Relaxed point defects in CaTe3Sn2 (P-3m1)

Each is one defect in a periodic cell, named by the atoms that it adds and removes. Nearby atoms may have rearranged, and its site needn't be the most stable one. Unless it was free, the lattice is the bulk crystal's, which may come from another functional.

One Ca vacancy (Ca11Sn24Te36), relaxed in r2SCAN:
71
Lattice="0 0 11.1257 13.5576 7.8275 0 -13.5576 7.8275 0" pbc="T T T"
Ca -6.779 3.914 0
Ca -2.248 3.894 0
Ca 2.248 3.894 0
Ca 6.779 3.914 0
Ca -9.062 7.827 0
Ca -4.519 7.827 0
Ca 0 7.827 0
Ca 4.519 7.827 0
Ca 9.062 7.827 0
Ca -2.248 11.761 0
Ca 2.248 11.761 0
Te -6.793 6.524 1.85
Te -2.254 6.51 1.85
Te 2.254 6.51 1.85
Te 6.793 6.524 1.85
Te -4.511 10.448 1.85
Te 4.511 10.448 1.85
Te -4.508 2.603 1.853
Te 4.508 2.603 1.853
Te 0 2.654 1.901
Te -11.259 6.5 1.901
Te 11.259 6.5 1.901
Te 0 10.45 1.853
Sn -2.231 1.288 3.689
Sn 2.231 1.288 3.689
Sn 0 5.134 3.685
Sn -4.527 5.204 3.749
Sn 4.527 5.204 3.749
Sn -9.111 5.26 3.685
Sn 9.111 5.26 3.685
Sn -6.787 9.146 3.749
Sn -2.244 9.132 3.749
Sn 2.244 9.132 3.749
Sn 6.787 9.146 3.749
Sn 0 13.079 3.689
Te 0 0 5.563
Te -6.779 3.914 5.563
Te -2.259 3.913 5.563
Te 2.259 3.913 5.563
Te 6.779 3.914 5.563
Te -9.039 7.827 5.563
Te -4.519 7.827 5.563
Te 0 7.827 5.563
Te 4.519 7.827 5.563
Te 9.039 7.827 5.563
Te -2.259 11.741 5.563
Te 2.259 11.741 5.563
Sn -4.447 2.567 7.441
Sn 0 2.576 7.436
Sn 4.447 2.567 7.441
Sn -11.327 6.54 7.436
Sn -6.787 6.509 7.377
Sn -2.244 6.523 7.377
Sn 2.244 6.523 7.377
Sn 6.787 6.509 7.377
Sn 11.327 6.54 7.436
Sn -4.527 10.451 7.377
Sn 0 10.52 7.441
Sn 4.527 10.451 7.377
Te -2.299 1.327 9.225
Te 2.299 1.327 9.225
Te 0 13.001 9.225
Te -9.05 5.225 9.273
Te -4.511 5.207 9.276
Te 0 5.205 9.273
Te 4.511 5.207 9.276
Te 9.05 5.225 9.273
Te -6.793 9.131 9.276
Te -2.254 9.145 9.276
Te 2.254 9.145 9.276
Te 6.793 9.131 9.276
